Relaxed surfaces of OsAs4 (P21/c)

Miller indices refer to the conventional cell with roughly a = 5.1 Å, b = 5.0 Å, c = 7.5 Å, beta = 99.6°. A slab's termination, or an adsorbate's site, needn't be the most stable one. Unless it was free, the lattice is the bulk crystal's, which may come from another functional.

A (111) slab (24 As and 6 Os atoms), relaxed in r2SCAN+rVV10:
30
Lattice="7.1319 0 0 2.6349 8.6143 0 0 0 21.9442" pbc="T T F"
As 2.958 6.391 7.113
As 2.394 0.374 7.313
As 4.881 3.077 7.278
As 6.966 6.109 7.797
Os 7.076 3.742 8.014
As 2.536 4.168 7.995
As 7.461 1.233 8.265
Os 8.48 7.867 8.255
As 4.8 6.913 8.599
As 4.25 1.13 8.685
As 6.431 4.396 10.207
As 3.335 4.257 10.352
As 8.431 7.329 10.505
As 1.153 1.401 10.578
Os 3.554 1.855 10.972
Os 4.872 6.163 10.972
As 5.955 2.31 11.366
As 8.445 4.996 11.44
As 6.409 8.069 11.593
As 3.312 7.929 11.737
As 2.858 2.581 13.259
As 4.943 5.412 13.345
As 6.779 2.478 13.679
Os 8.396 4.458 13.69
As 7.207 8.158 13.949
Os 2.667 8.583 13.93
As 2.777 6.216 14.148
As 4.715 3.337 14.631
As 2.227 0.634 14.666
As 6.785 5.934 14.831

A (111) slab with H added as an adsorbate (24 As, 1 H and 6 Os atoms), relaxed in r2SCAN+rVV10 with the first 16 atoms held:
31
Lattice="7.1319 0 0 2.6349 8.6143 0 0 0 21.9442" pbc="T T F"
As 2.958 6.391 5.863
As 4.881 3.077 6.028
As 2.394 0.374 6.063
As 6.966 6.109 6.547
As 2.536 4.168 6.745
Os 7.076 3.742 6.765
As 7.461 1.233 7.015
Os 8.48 7.867 7.005
As 4.8 6.913 7.349
As 4.25 1.13 7.435
As 6.431 4.396 8.957
As 3.335 4.257 9.102
As 1.153 1.401 9.328
As 8.431 7.329 9.255
Os 3.554 1.855 9.722
Os 4.872 6.163 9.722
As 5.961 2.31 10.106
As 8.425 5.006 10.194
As 6.413 8.067 10.345
As 3.322 7.924 10.477
As 2.914 2.561 12.037
As 4.982 5.428 12.103
As 6.806 2.48 12.384
Os 8.462 4.434 12.577
As 7.228 8.125 12.703
Os 2.701 8.582 12.67
As 2.795 6.221 12.915
As 2.27 0.611 13.411
As 4.772 3.334 13.382
As 6.787 5.939 13.653
H 1.29 3.68 14.037

A (111) slab with H added as an adsorbate (24 As, 1 H and 6 Os atoms), relaxed in r2SCAN+rVV10 with the first 16 atoms held:
31
Lattice="7.1319 0 0 2.6349 8.6143 0 0 0 21.9442" pbc="T T F"
As 2.958 6.391 5.863
As 4.881 3.077 6.028
As 2.394 0.374 6.063
As 6.966 6.109 6.547
As 2.536 4.168 6.745
Os 7.076 3.742 6.765
As 7.461 1.233 7.015
Os 8.48 7.867 7.005
As 4.8 6.913 7.349
As 4.25 1.13 7.435
As 6.431 4.396 8.957
As 3.335 4.257 9.102
As 1.153 1.401 9.328
As 8.431 7.329 9.255
Os 3.554 1.855 9.722
Os 4.872 6.163 9.722
As 5.962 2.313 10.125
As 8.443 4.999 10.202
As 6.398 8.067 10.301
As 3.289 7.924 10.502
As 2.907 2.667 11.971
As 4.925 5.449 12.102
Os 8.406 4.456 12.45
As 6.802 2.484 12.451
As 7.256 8.106 12.645
Os 2.646 8.596 12.708
As 2.79 6.209 13.017
As 2.329 0.629 13.218
As 4.745 3.364 13.389
As 6.786 5.926 13.59
H 2.549 1.001 14.676

A (111) slab (24 As and 6 Os atoms), relaxed in HSE06+D4 with the first 16 atoms held:
30
Lattice="7.1319 0 0 2.6349 8.6143 0 0 0 21.9442" pbc="T T F"
As 2.958 6.391 5.863
As 4.881 3.077 6.028
As 2.394 0.374 6.063
As 6.966 6.109 6.547
As 2.536 4.168 6.745
Os 7.076 3.742 6.765
As 7.461 1.233 7.015
Os 8.48 7.867 7.005
As 4.8 6.913 7.349
As 4.25 1.13 7.435
As 6.431 4.396 8.957
As 3.335 4.257 9.102
As 1.153 1.401 9.328
As 8.431 7.329 9.255
Os 3.554 1.855 9.722
Os 4.872 6.163 9.722
As 5.972 2.307 10.091
As 8.446 5.003 10.147
As 6.406 8.074 10.313
As 3.313 7.929 10.443
As 2.867 2.592 11.965
As 4.961 5.41 12.062
As 6.782 2.483 12.377
Os 8.404 4.464 12.404
As 7.193 8.174 12.632
Os 2.667 8.581 12.628
As 2.781 6.227 12.767
As 2.25 0.636 13.34
As 4.727 3.344 13.327
As 6.801 5.955 13.513

A (111) slab with H added as an adsorbate (24 As, 1 H and 6 Os atoms), relaxed in HSE06+D4 with the first 16 atoms held:
31
Lattice="7.1319 0 0 2.6349 8.6143 0 0 0 21.9442" pbc="T T F"
As 2.958 6.391 5.863
As 4.881 3.077 6.028
As 2.394 0.374 6.063
As 6.966 6.109 6.547
As 2.536 4.168 6.745
Os 7.076 3.742 6.765
As 7.461 1.233 7.015
Os 8.48 7.867 7.005
As 4.8 6.913 7.349
As 4.25 1.13 7.435
As 6.431 4.396 8.957
As 3.335 4.257 9.102
As 1.153 1.401 9.328
As 8.431 7.329 9.255
Os 3.554 1.855 9.722
Os 4.872 6.163 9.722
As 5.977 2.308 10.086
As 8.425 5.016 10.158
As 6.409 8.067 10.316
As 3.323 7.923 10.443
As 2.922 2.58 12.006
As 4.988 5.434 12.071
As 6.827 2.49 12.339
Os 8.47 4.436 12.519
As 7.229 8.123 12.636
Os 2.697 8.587 12.621
As 2.796 6.221 12.833
As 2.29 0.603 13.316
As 4.792 3.345 13.327
As 6.802 5.944 13.592
H 1.279 3.693 13.982
